Relaxed structures from a DFT study of an adlayer of acac on Ru(10-15)

They can include metastable forms and reference structures, such as a clean host or a free molecule. Learned potentials proposed many of the starting structures, and made any amorphous part.

A slab (C5H7O2Ru80), relaxed in rev-vdW-DF2 with the first 40 atoms held:
94
Lattice="12.5651 0 0 -1.1695 10.7792 0 0 0 27.5" pbc="T T F"
Ru 6.883 0.747 6
Ru 6.591 3.442 6
Ru 6.299 6.136 6
Ru 6.006 8.831 6
Ru 0.308 0.034 6.134
Ru 0.016 2.728 6.134
Ru -0.276 5.423 6.134
Ru -0.569 8.118 6.134
Ru 4.544 1.856 6.803
Ru 4.252 4.551 6.803
Ru 3.96 7.246 6.803
Ru 3.667 9.941 6.803
Ru 10.535 1.143 6.937
Ru 10.242 3.838 6.937
Ru 9.95 6.533 6.937
Ru 9.657 9.227 6.937
Ru 2.498 0.271 7.607
Ru 2.205 2.966 7.607
Ru 1.913 5.661 7.607
Ru 1.621 8.355 7.607
Ru 8.196 2.252 7.741
Ru 7.903 4.947 7.741
Ru 7.611 7.642 7.741
Ru 7.318 10.337 7.741
Ru 0.159 1.381 8.41
Ru -0.134 4.075 8.41
Ru -0.426 6.77 8.41
Ru -0.718 9.465 8.41
Ru 6.149 0.667 8.544
Ru 5.857 3.362 8.544
Ru 5.564 6.057 8.544
Ru 5.272 8.752 8.544
Ru 10.385 2.49 9.214
Ru 10.092 5.185 9.214
Ru 9.8 7.88 9.214
Ru 9.508 10.574 9.214
Ru 3.81 1.777 9.348
Ru 3.518 4.471 9.348
Ru 3.225 7.166 9.348
Ru 2.933 9.861 9.348
Ru 8.345 0.911 10.008
Ru 8.058 3.602 10.011
Ru 7.764 6.294 10.004
Ru 7.472 8.992 10.006
Ru 1.766 0.193 10.117
Ru 1.471 2.883 10.124
Ru 1.184 5.576 10.113
Ru 0.888 8.274 10.114
Ru 6.006 2.017 10.793
Ru 5.712 4.709 10.794
Ru 5.42 7.404 10.792
Ru 5.125 10.102 10.794
Ru 11.404 6.681 10.939
Ru 11.102 9.397 10.942
Ru 11.965 1.296 10.955
Ru 11.673 3.998 10.956
Ru 3.926 0.429 11.648
Ru 3.636 3.121 11.642
Ru 3.345 5.81 11.646
Ru 3.056 8.514 11.643
Ru 9.633 2.41 11.732
Ru 9.343 5.113 11.726
Ru 9.045 7.8 11.709
Ru 8.756 10.5 11.713
Ru 1.556 1.524 12.338
Ru 1.277 4.228 12.327
Ru 1.058 6.905 12.303
Ru 0.735 9.636 12.311
Ru 7.549 0.82 12.47
Ru 7.258 3.517 12.473
Ru 6.965 6.21 12.467
Ru 6.67 8.905 12.467
Ru 11.884 2.663 13.105
Ru 11.608 5.376 13.144
Ru 11.345 8.066 13.112
Ru 5.321 1.943 13.228
Ru 5.032 4.638 13.231
Ru 4.741 7.331 13.228
Ru 4.446 10.027 13.231
Ru 11.029 10.684 13.154
H 8.363 8.564 14.843
C 10.49 8.784 15.037
O 10.494 10.143 14.981
O 11.299 5.774 15.141
C -0.439 6.774 15.329
C -0.783 8.165 15.265
H 9.212 7.073 15.377
H 1.254 5.445 15.492
H 1.69 7.186 15.546
C 9.187 8.168 15.457
H 0.036 8.852 15.498
C 0.942 6.437 15.841
H 8.993 8.448 16.508
H 0.894 6.418 16.944

A slab (C5H7O2Ru80), relaxed in rev-vdW-DF2 with the first 40 atoms held:
94
Lattice="12.5651 0 0 -1.1695 10.7792 0 0 0 27.5" pbc="T T F"
Ru 6.883 0.747 6
Ru 6.591 3.442 6
Ru 6.299 6.136 6
Ru 6.006 8.831 6
Ru 0.308 0.034 6.134
Ru 0.016 2.728 6.134
Ru -0.276 5.423 6.134
Ru -0.569 8.118 6.134
Ru 4.544 1.856 6.803
Ru 4.252 4.551 6.803
Ru 3.96 7.246 6.803
Ru 3.667 9.941 6.803
Ru 10.535 1.143 6.937
Ru 10.242 3.838 6.937
Ru 9.95 6.533 6.937
Ru 9.657 9.227 6.937
Ru 2.498 0.271 7.607
Ru 2.205 2.966 7.607
Ru 1.913 5.661 7.607
Ru 1.621 8.355 7.607
Ru 8.196 2.252 7.741
Ru 7.903 4.947 7.741
Ru 7.611 7.642 7.741
Ru 7.318 10.337 7.741
Ru 0.159 1.381 8.41
Ru -0.134 4.075 8.41
Ru -0.426 6.77 8.41
Ru -0.718 9.465 8.41
Ru 6.149 0.667 8.544
Ru 5.857 3.362 8.544
Ru 5.564 6.057 8.544
Ru 5.272 8.752 8.544
Ru 10.385 2.49 9.214
Ru 10.092 5.185 9.214
Ru 9.8 7.88 9.214
Ru 9.508 10.574 9.214
Ru 3.81 1.777 9.348
Ru 3.518 4.471 9.348
Ru 3.225 7.166 9.348
Ru 2.933 9.861 9.348
Ru 8.352 0.906 10.013
Ru 8.056 3.595 10.007
Ru 7.761 6.297 10.005
Ru 7.471 8.993 10.009
Ru 1.765 0.194 10.123
Ru 1.475 2.884 10.112
Ru 1.179 5.585 10.119
Ru 0.89 8.276 10.117
Ru 6.006 2.015 10.794
Ru 5.713 4.71 10.794
Ru 5.418 7.405 10.792
Ru 5.129 10.102 10.795
Ru 11.688 3.989 10.94
Ru 11.396 6.706 10.92
Ru 11.963 1.298 10.955
Ru 11.094 9.377 10.956
Ru 3.926 0.424 11.644
Ru 3.638 3.118 11.647
Ru 3.341 5.816 11.647
Ru 9.647 2.414 11.736
Ru 9.322 5.101 11.706
Ru 9.053 7.8 11.712
Ru 3.045 8.508 11.652
Ru 8.76 10.49 11.733
Ru 1.571 1.538 12.325
Ru 1.323 4.222 12.301
Ru 1.016 6.932 12.312
Ru 0.706 9.63 12.325
Ru 7.552 0.82 12.473
Ru 7.256 3.516 12.473
Ru 6.963 6.21 12.468
Ru 6.67 8.905 12.47
Ru 11.539 5.333 13.101
Ru 11.31 7.998 13.146
Ru 11.025 10.73 13.107
Ru 5.324 1.94 13.23
Ru 11.927 2.704 13.168
Ru 5.034 4.636 13.229
Ru 4.737 7.331 13.23
Ru 4.444 10.024 13.229
O 11.966 3.21 15.092
H 8.4 6.421 15.054
H 8.934 8.131 15.136
C 12.063 4.564 15.161
H 9.916 4.655 15.206
C 10.814 5.281 15.157
C 10.554 6.702 15.182
O 11.469 7.646 15.175
H 1.649 4.642 15.271
C 9.136 7.113 15.492
H 0.825 6.187 15.681
C 0.772 5.093 15.76
H 9.011 7.093 16.589
H 0.797 4.811 16.828

A slab (C5H7O2Ru80), relaxed in rev-vdW-DF2 with the first 40 atoms held:
94
Lattice="12.5651 0 0 -1.1695 10.7792 0 0 0 27.5" pbc="T T F"
Ru 6.883 0.747 6
Ru 6.591 3.442 6
Ru 6.299 6.136 6
Ru 6.006 8.831 6
Ru 0.308 0.034 6.134
Ru 0.016 2.728 6.134
Ru -0.276 5.423 6.134
Ru -0.569 8.118 6.134
Ru 4.544 1.856 6.803
Ru 4.252 4.551 6.803
Ru 3.96 7.246 6.803
Ru 3.667 9.941 6.803
Ru 10.535 1.143 6.937
Ru 10.242 3.838 6.937
Ru 9.95 6.533 6.937
Ru 9.657 9.227 6.937
Ru 2.498 0.271 7.607
Ru 2.205 2.966 7.607
Ru 1.913 5.661 7.607
Ru 1.621 8.355 7.607
Ru 8.196 2.252 7.741
Ru 7.903 4.947 7.741
Ru 7.611 7.642 7.741
Ru 7.318 10.337 7.741
Ru 0.159 1.381 8.41
Ru -0.134 4.075 8.41
Ru -0.426 6.77 8.41
Ru -0.718 9.465 8.41
Ru 6.149 0.667 8.544
Ru 5.857 3.362 8.544
Ru 5.564 6.057 8.544
Ru 5.272 8.752 8.544
Ru 10.385 2.49 9.214
Ru 10.092 5.185 9.214
Ru 9.8 7.88 9.214
Ru 9.508 10.574 9.214
Ru 3.81 1.777 9.348
Ru 3.518 4.471 9.348
Ru 3.225 7.166 9.348
Ru 2.933 9.861 9.348
Ru 8.349 0.905 10.004
Ru 8.056 3.602 10.006
Ru 7.76 6.3 10.008
Ru 7.474 8.991 10.011
Ru 1.769 0.186 10.113
Ru 1.473 2.884 10.113
Ru 1.182 5.582 10.117
Ru 0.886 8.273 10.125
Ru 6.004 2.015 10.792
Ru 5.71 4.712 10.794
Ru 5.422 7.407 10.793
Ru 5.127 10.099 10.794
Ru 11.989 1.291 10.938
Ru 11.686 4.008 10.942
Ru 11.38 6.686 10.955
Ru 11.088 9.389 10.956
Ru 3.93 0.421 11.645
Ru 3.641 3.124 11.643
Ru 3.341 5.818 11.648
Ru 3.051 8.511 11.642
Ru 9.63 2.41 11.71
Ru 9.341 5.111 11.713
Ru 9.048 7.799 11.732
Ru 8.758 10.502 11.726
Ru 1.642 1.515 12.303
Ru 1.32 4.247 12.31
Ru 0.971 6.913 12.338
Ru 0.692 9.618 12.327
Ru 7.55 0.821 12.467
Ru 7.255 3.516 12.467
Ru 6.965 6.21 12.47
Ru 6.673 8.906 12.473
Ru 11.93 2.676 13.111
Ru 11.299 8.052 13.105
Ru 11.024 10.767 13.144
Ru 5.326 1.941 13.228
Ru 5.031 4.637 13.231
Ru 11.613 5.295 13.154
Ru 4.736 7.333 13.228
Ru 4.447 10.028 13.231
H 8.951 3.172 14.84
C 11.077 3.395 15.037
O 11.081 4.753 14.982
O 11.882 0.386 15.14
C 0.146 1.384 15.329
C -0.197 2.776 15.264
H 9.8 1.684 15.378
H 1.834 0.048 15.497
H 2.277 1.788 15.541
C 9.773 2.778 15.456
H 0.621 3.463 15.5
C 1.526 1.043 15.841
H 9.578 3.061 16.506
H 1.48 1.033 16.945

A slab (C5H7O2Ru80), relaxed in rev-vdW-DF2 with the first 40 atoms held:
94
Lattice="12.5651 0 0 -1.1695 10.7792 0 0 0 27.5" pbc="T T F"
Ru 6.883 0.747 6
Ru 6.591 3.442 6
Ru 6.299 6.136 6
Ru 6.006 8.831 6
Ru 0.308 0.034 6.134
Ru 0.016 2.728 6.134
Ru -0.276 5.423 6.134
Ru -0.569 8.118 6.134
Ru 4.544 1.856 6.803
Ru 4.252 4.551 6.803
Ru 3.96 7.246 6.803
Ru 3.667 9.941 6.803
Ru 10.535 1.143 6.937
Ru 10.242 3.838 6.937
Ru 9.95 6.533 6.937
Ru 9.657 9.227 6.937
Ru 2.498 0.271 7.607
Ru 2.205 2.966 7.607
Ru 1.913 5.661 7.607
Ru 1.621 8.355 7.607
Ru 8.196 2.252 7.741
Ru 7.903 4.947 7.741
Ru 7.611 7.642 7.741
Ru 7.318 10.337 7.741
Ru 0.159 1.381 8.41
Ru -0.134 4.075 8.41
Ru -0.426 6.77 8.41
Ru -0.718 9.465 8.41
Ru 6.149 0.667 8.544
Ru 5.857 3.362 8.544
Ru 5.564 6.057 8.544
Ru 5.272 8.752 8.544
Ru 10.385 2.49 9.214
Ru 10.092 5.185 9.214
Ru 9.8 7.88 9.214
Ru 9.508 10.574 9.214
Ru 3.81 1.777 9.348
Ru 3.518 4.471 9.348
Ru 3.225 7.166 9.348
Ru 2.933 9.861 9.348
Ru 8.346 0.901 10.016
Ru 8.057 3.599 10.016
Ru 7.759 6.298 10.022
Ru 7.466 8.992 10.016
Ru 1.773 0.189 10.118
Ru 1.479 2.885 10.117
Ru 1.183 5.58 10.115
Ru 0.897 8.277 10.117
Ru 6.002 2.014 10.777
Ru 5.71 4.705 10.769
Ru 5.407 7.405 10.773
Ru 5.123 10.094 10.788
Ru 11.97 1.296 10.936
Ru 11.675 3.99 10.934
Ru 11.381 6.69 10.934
Ru 11.091 9.384 10.937
Ru 3.646 3.122 11.64
Ru 3.346 5.818 11.624
Ru 3.93 0.434 11.662
Ru 9.621 2.402 11.748
Ru 9.323 5.102 11.746
Ru 9.029 7.798 11.749
Ru 3.061 8.501 11.673
Ru 8.751 10.495 11.739
Ru 1.582 1.534 12.326
Ru 1.28 4.224 12.32
Ru 0.988 6.921 12.322
Ru 0.696 9.614 12.329
Ru 7.306 3.498 12.449
Ru 7.531 0.822 12.47
Ru 6.961 6.224 12.461
Ru 6.644 8.875 12.483
Ru 11.887 2.651 13.081
Ru 11.589 5.346 13.077
Ru 11.299 8.04 13.079
Ru 11.017 10.741 13.081
Ru 4.449 10.033 13.223
Ru 5.259 1.918 13.294
Ru 5.033 4.629 13.282
Ru 4.689 7.344 13.322
H 2.182 5.095 15.052
O 4.272 6.74 15.145
C 4.308 5.38 15.192
O 5.268 2.388 15.288
C 6.04 3.436 15.442
C 5.626 4.801 15.398
H 7.812 2.204 15.455
H 3.09 3.629 15.563
H 8.151 3.964 15.575
C 3.032 4.722 15.644
H 6.423 5.527 15.581
C 7.462 3.159 15.867
H 2.856 4.989 16.701
H 7.472 3.081 16.969

A slab (C10H14O4Ru80), relaxed in rev-vdW-DF2 with the first 40 atoms held:
108
Lattice="12.5651 0 0 -1.1695 10.7792 0 0 0 27.5" pbc="T T F"
Ru 6.883 0.747 6
Ru 6.591 3.442 6
Ru 6.299 6.136 6
Ru 6.006 8.831 6
Ru 0.308 0.034 6.134
Ru 0.016 2.728 6.134
Ru -0.276 5.423 6.134
Ru -0.569 8.118 6.134
Ru 4.544 1.856 6.803
Ru 4.252 4.551 6.803
Ru 3.96 7.246 6.803
Ru 3.667 9.941 6.803
Ru 10.535 1.143 6.937
Ru 10.242 3.838 6.937
Ru 9.95 6.533 6.937
Ru 9.657 9.227 6.937
Ru 2.498 0.271 7.607
Ru 2.205 2.966 7.607
Ru 1.913 5.661 7.607
Ru 1.621 8.355 7.607
Ru 8.196 2.252 7.741
Ru 7.903 4.947 7.741
Ru 7.611 7.642 7.741
Ru 7.318 10.337 7.741
Ru 0.159 1.381 8.41
Ru -0.134 4.075 8.41
Ru -0.426 6.77 8.41
Ru -0.718 9.465 8.41
Ru 6.149 0.667 8.544
Ru 5.857 3.362 8.544
Ru 5.564 6.057 8.544
Ru 5.272 8.752 8.544
Ru 10.385 2.49 9.214
Ru 10.092 5.185 9.214
Ru 9.8 7.88 9.214
Ru 9.508 10.574 9.214
Ru 3.81 1.777 9.348
Ru 3.518 4.471 9.348
Ru 3.225 7.166 9.348
Ru 2.933 9.861 9.348
Ru 8.346 0.902 10.014
Ru 8.054 3.604 10.015
Ru 7.762 6.299 10.024
Ru 7.467 8.991 10.012
Ru 1.769 0.187 10.119
Ru 1.478 2.886 10.121
Ru 1.179 5.576 10.126
Ru 0.898 8.272 10.118
Ru 6.004 2.017 10.776
Ru 5.714 4.706 10.768
Ru 5.41 7.405 10.772
Ru 5.128 10.095 10.784
Ru 11.982 1.31 10.942
Ru 11.112 9.377 10.939
Ru 11.673 3.987 10.953
Ru 11.38 6.694 10.951
Ru 3.647 3.126 11.641
Ru 3.35 5.818 11.618
Ru 3.936 0.438 11.656
Ru 9.628 2.41 11.72
Ru 9.329 5.103 11.736
Ru 9.039 7.808 11.736
Ru 3.066 8.495 11.669
Ru 8.755 10.496 11.71
Ru 1.616 1.554 12.315
Ru 1.255 4.216 12.337
Ru 0.979 6.918 12.326
Ru 0.762 9.594 12.31
Ru 7.528 0.824 12.469
Ru 7.308 3.5 12.45
Ru 6.961 6.228 12.463
Ru 6.644 8.875 12.482
Ru 11.586 5.356 13.099
Ru 11.313 8.068 13.14
Ru 11.062 10.762 13.11
Ru 11.9 2.596 13.157
Ru 4.452 10.033 13.217
Ru 5.261 1.918 13.296
Ru 5.035 4.635 13.283
Ru 4.691 7.346 13.323
H 9.275 0.341 14.818
C 11.388 0.669 15.035
O 11.356 2.029 14.979
H 2.149 5.06 15.029
O 4.216 6.739 15.137
C 4.271 5.38 15.186
O 11.091 8.463 15.152
C 0.131 0.082 15.258
O 5.263 2.402 15.288
C -0.662 9.479 15.319
H 7.821 2.262 15.404
C 6.027 3.462 15.432
C 5.593 4.82 15.407
H 1.073 8.192 15.427
H 9.008 9.703 15.439
C 10.104 0.018 15.468
H 0.936 0.788 15.482
H 1.46 9.943 15.502
H 3.076 3.613 15.557
H 8.135 4.02 15.567
C 3 4.706 15.632
H 6.381 5.556 15.593
C 7.457 3.2 15.841
C 0.737 9.169 15.797
H 9.878 0.339 16.501
H 2.809 4.976 16.686
H 7.476 3.093 16.941
H 0.712 9.131 16.9

A slab (C10H14O4Ru80), relaxed in rev-vdW-DF2 with the first 40 atoms held:
108
Lattice="12.5651 0 0 -1.1695 10.7792 0 0 0 27.5" pbc="T T F"
Ru 6.883 0.747 6
Ru 6.591 3.442 6
Ru 6.299 6.136 6
Ru 6.006 8.831 6
Ru 0.308 0.034 6.134
Ru 0.016 2.728 6.134
Ru -0.276 5.423 6.134
Ru -0.569 8.118 6.134
Ru 4.544 1.856 6.803
Ru 4.252 4.551 6.803
Ru 3.96 7.246 6.803
Ru 3.667 9.941 6.803
Ru 10.535 1.143 6.937
Ru 10.242 3.838 6.937
Ru 9.95 6.533 6.937
Ru 9.657 9.227 6.937
Ru 2.498 0.271 7.607
Ru 2.205 2.966 7.607
Ru 1.913 5.661 7.607
Ru 1.621 8.355 7.607
Ru 8.196 2.252 7.741
Ru 7.903 4.947 7.741
Ru 7.611 7.642 7.741
Ru 7.318 10.337 7.741
Ru 0.159 1.381 8.41
Ru -0.134 4.075 8.41
Ru -0.426 6.77 8.41
Ru -0.718 9.465 8.41
Ru 6.149 0.667 8.544
Ru 5.857 3.362 8.544
Ru 5.564 6.057 8.544
Ru 5.272 8.752 8.544
Ru 10.385 2.49 9.214
Ru 10.092 5.185 9.214
Ru 9.8 7.88 9.214
Ru 9.508 10.574 9.214
Ru 3.81 1.777 9.348
Ru 3.518 4.471 9.348
Ru 3.225 7.166 9.348
Ru 2.933 9.861 9.348
Ru 8.353 0.908 10.017
Ru 8.054 3.6 10.023
Ru 7.763 6.289 10.012
Ru 7.468 8.987 10.013
Ru 1.772 0.189 10.122
Ru 1.468 2.89 10.122
Ru 1.19 5.58 10.119
Ru 0.891 8.279 10.124
Ru 5.996 2.01 10.777
Ru 5.703 4.712 10.784
Ru 5.422 7.404 10.79
Ru 5.119 10.099 10.78
Ru 11.395 6.683 10.943
Ru 11.107 9.399 10.922
Ru 11.968 1.29 10.957
Ru 11.67 3.995 10.951
Ru 3.933 0.42 11.641
Ru 3.621 3.133 11.604
Ru 9.629 2.402 11.736
Ru 9.346 5.107 11.741
Ru 3.369 5.8 11.671
Ru 9.03 7.794 11.707
Ru 3.061 8.524 11.662
Ru 8.755 10.49 11.718
Ru 1.578 1.545 12.316
Ru 1.272 4.232 12.325
Ru 1.03 6.917 12.306
Ru 0.724 9.628 12.316
Ru 7.578 0.824 12.452
Ru 7.23 3.511 12.47
Ru 6.948 6.195 12.482
Ru 6.651 8.91 12.475
Ru 11.902 2.645 13.102
Ru 11.261 8.03 13.101
Ru 11.025 10.694 13.149
Ru 11.629 5.399 13.167
Ru 4.76 7.333 13.229
Ru 5.278 1.919 13.266
Ru 5.053 4.644 13.327
Ru 4.446 10.012 13.323
H 9.863 0.054 15.143
H 1.919 4.113 15.071
O 11.748 5.922 15.091
H 8.164 9.123 15.062
C 4.24 1.761 15.244
O 4.52 4.172 15.242
C -0.728 7.276 15.156
H 1.427 7.37 15.226
H 9.691 7.36 15.234
C 10.586 7.989 15.168
C 10.319 9.41 15.183
O 11.232 10.36 15.183
O 4.474 10.622 15.198
H 3.448 1.007 15.276
C 5.597 1.212 15.263
C 3.789 3.101 15.382
C 8.899 9.816 15.5
H 7.69 1.525 15.651
H 1.743 2.443 15.721
C 2.356 3.354 15.745
C 0.555 7.812 15.732
H 0.601 8.906 15.655
H 6.655 2.936 16.028
C 6.716 1.841 16.053
H 8.774 9.798 16.598
H 2.328 3.781 16.762
H 0.605 7.528 16.799
H 6.648 1.503 17.103

A slab (C10H14O4Ru80), relaxed in rev-vdW-DF2 with the first 40 atoms held:
108
Lattice="12.5651 0 0 -1.1695 10.7792 0 0 0 27.5" pbc="T T F"
Ru 6.883 0.747 6
Ru 6.591 3.442 6
Ru 6.299 6.136 6
Ru 6.006 8.831 6
Ru 0.308 0.034 6.134
Ru 0.016 2.728 6.134
Ru -0.276 5.423 6.134
Ru -0.569 8.118 6.134
Ru 4.544 1.856 6.803
Ru 4.252 4.551 6.803
Ru 3.96 7.246 6.803
Ru 3.667 9.941 6.803
Ru 10.535 1.143 6.937
Ru 10.242 3.838 6.937
Ru 9.95 6.533 6.937
Ru 9.657 9.227 6.937
Ru 2.498 0.271 7.607
Ru 2.205 2.966 7.607
Ru 1.913 5.661 7.607
Ru 1.621 8.355 7.607
Ru 8.196 2.252 7.741
Ru 7.903 4.947 7.741
Ru 7.611 7.642 7.741
Ru 7.318 10.337 7.741
Ru 0.159 1.381 8.41
Ru -0.134 4.075 8.41
Ru -0.426 6.77 8.41
Ru -0.718 9.465 8.41
Ru 6.149 0.667 8.544
Ru 5.857 3.362 8.544
Ru 5.564 6.057 8.544
Ru 5.272 8.752 8.544
Ru 10.385 2.49 9.214
Ru 10.092 5.185 9.214
Ru 9.8 7.88 9.214
Ru 9.508 10.574 9.214
Ru 3.81 1.777 9.348
Ru 3.518 4.471 9.348
Ru 3.225 7.166 9.348
Ru 2.933 9.861 9.348
Ru 8.354 0.905 10.019
Ru 8.051 3.597 10.021
Ru 7.755 6.297 10.012
Ru 7.468 8.988 10.017
Ru 1.77 0.193 10.127
Ru 1.475 2.882 10.115
Ru 1.186 5.586 10.124
Ru 0.895 8.274 10.124
Ru 6.006 2.012 10.767
Ru 5.704 4.71 10.771
Ru 5.418 7.401 10.785
Ru 5.13 10.1 10.777
Ru 11.686 3.991 10.938
Ru 11.397 6.708 10.922
Ru 11.963 1.296 10.952
Ru 11.097 9.376 10.955
Ru 3.94 0.426 11.639
Ru 3.643 3.119 11.621
Ru 9.637 2.411 11.741
Ru 9.306 5.102 11.717
Ru 3.354 5.806 11.67
Ru 9.054 7.803 11.711
Ru 3.05 8.517 11.667
Ru 8.752 10.485 11.739
Ru 1.565 1.53 12.323
Ru 1.319 4.225 12.3
Ru 1.009 6.929 12.32
Ru 0.706 9.632 12.33
Ru 7.603 0.805 12.451
Ru 7.251 3.532 12.466
Ru 6.933 6.176 12.483
Ru 6.65 8.907 12.472
Ru 11.538 5.332 13.1
Ru 11.321 8.003 13.147
Ru 11.022 10.731 13.105
Ru 11.917 2.702 13.164
Ru 4.74 7.337 13.222
Ru 5.33 1.934 13.283
Ru 4.983 4.644 13.322
Ru 4.385 10.002 13.295
H 2.42 2.314 14.994
H 8.41 6.342 15.042
O 12.054 3.224 15.089
O 4.481 4.025 15.127
H 8.901 8.064 15.101
C 4.54 2.665 15.177
C -0.445 4.58 15.154
H 9.972 4.619 15.228
H 1.713 4.745 15.222
C 10.854 5.268 15.168
C 10.556 6.679 15.179
O 11.445 7.649 15.177
O 4.386 10.471 15.287
C 6.308 0.758 15.443
C 5.864 2.112 15.413
H 6.938 10.348 15.434
C 9.126 7.057 15.477
H 3.363 0.889 15.55
H 8.408 1.33 15.6
C 3.271 1.981 15.609
H 6.644 2.853 15.61
C 0.823 5.145 15.732
H 0.831 6.242 15.675
C 7.735 0.505 15.87
H 8.993 7.053 16.574
H 3.058 2.261 16.657
H 0.885 4.844 16.794
H 7.742 0.399 16.969

A slab (C15H21O6Ru80), relaxed in rev-vdW-DF2 with the first 40 atoms held:
122
Lattice="12.5651 0 0 -1.1695 10.7792 0 0 0 27.5" pbc="T T F"
Ru 6.883 0.747 6
Ru 6.591 3.442 6
Ru 6.299 6.136 6
Ru 6.006 8.831 6
Ru 0.308 0.034 6.134
Ru 0.016 2.728 6.134
Ru -0.276 5.423 6.134
Ru -0.569 8.118 6.134
Ru 4.544 1.856 6.803
Ru 4.252 4.551 6.803
Ru 3.96 7.246 6.803
Ru 3.667 9.941 6.803
Ru 10.535 1.143 6.937
Ru 10.242 3.838 6.937
Ru 9.95 6.533 6.937
Ru 9.657 9.227 6.937
Ru 2.498 0.271 7.607
Ru 2.205 2.966 7.607
Ru 1.913 5.661 7.607
Ru 1.621 8.355 7.607
Ru 8.196 2.252 7.741
Ru 7.903 4.947 7.741
Ru 7.611 7.642 7.741
Ru 7.318 10.337 7.741
Ru 0.159 1.381 8.41
Ru -0.134 4.075 8.41
Ru -0.426 6.77 8.41
Ru -0.718 9.465 8.41
Ru 6.149 0.667 8.544
Ru 5.857 3.362 8.544
Ru 5.564 6.057 8.544
Ru 5.272 8.752 8.544
Ru 10.385 2.49 9.214
Ru 10.092 5.185 9.214
Ru 9.8 7.88 9.214
Ru 9.508 10.574 9.214
Ru 3.81 1.777 9.348
Ru 3.518 4.471 9.348
Ru 3.225 7.166 9.348
Ru 2.933 9.861 9.348
Ru 8.346 0.907 10.017
Ru 8.053 3.599 10.017
Ru 7.764 6.301 10.015
Ru 7.469 8.99 10.02
Ru 1.77 0.192 10.117
Ru 1.477 2.89 10.116
Ru 1.189 5.588 10.115
Ru 0.895 8.278 10.141
Ru 6.003 2.012 10.77
Ru 5.714 4.713 10.798
Ru 5.405 7.406 10.794
Ru 5.127 10.109 10.775
Ru 11.705 3.998 10.949
Ru 11.987 1.297 10.952
Ru 11.395 6.682 10.961
Ru 11.1 9.4 10.957
Ru 3.913 0.436 11.634
Ru 3.63 3.119 11.614
Ru 3.038 8.496 11.634
Ru 9.645 2.409 11.694
Ru 9.364 5.098 11.678
Ru 3.351 5.829 11.677
Ru 9.056 7.804 11.711
Ru 8.753 10.506 11.7
Ru 1.59 1.537 12.325
Ru 1.318 4.239 12.321
Ru 0.692 9.632 12.344
Ru 0.973 6.917 12.35
Ru 7.543 0.823 12.457
Ru 7.26 3.492 12.492
Ru 7.004 6.234 12.479
Ru 6.643 8.893 12.497
Ru 11.588 5.319 13.149
Ru 11.289 8.048 13.094
Ru 5.223 1.941 13.245
Ru 11.977 2.672 13.16
Ru 10.973 10.764 13.154
Ru 4.949 4.657 13.289
Ru 4.729 7.375 13.3
Ru 4.362 10.056 13.251
H 8.252 6.403 14.075
O 7.77 3.655 14.517
O 6.173 8.522 14.59
H 9.947 2.483 14.84
H 8.589 0.035 14.903
O 11.134 0.17 14.899
C 7.1 4.699 14.908
O 10.754 4.935 14.939
O 3.546 7.424 15.013
C 5.585 9.682 15.035
C 11.02 2.556 15.065
C 7.848 5.988 15.063
C 11.757 1.308 15.22
O 5.327 2.237 15.211
H 2.782 3.031 15.232
C 11.546 3.897 15.245
C 4.866 3.501 15.269
C 5.729 4.656 15.331
H 1.168 8.512 15.392
C 3.299 8.6 15.487
C 4.212 9.693 15.475
H 8.81 5.781 15.561
H 7.276 6.779 15.556
C 6.558 10.692 15.583
H 7.245 0.885 15.754
H 1.294 1.656 15.776
C 3.472 3.65 15.823
H 3.129 4.694 15.788
H 0.552 5.224 15.849
H 5.344 5.547 15.834
H 3.891 10.605 15.983
H 0.642 0.047 16.127
C 0.403 1.118 16.117
C 1.952 8.761 16.131
C 0.107 4.274 16.175
H 0.89 3.523 16.26
H 1.791 9.777 16.51
H 6.966 10.32 16.542
H 3.455 3.297 16.871
H 1.859 8.04 16.958
H 0.17 1.439 17.147
H -0.332 4.43 17.178
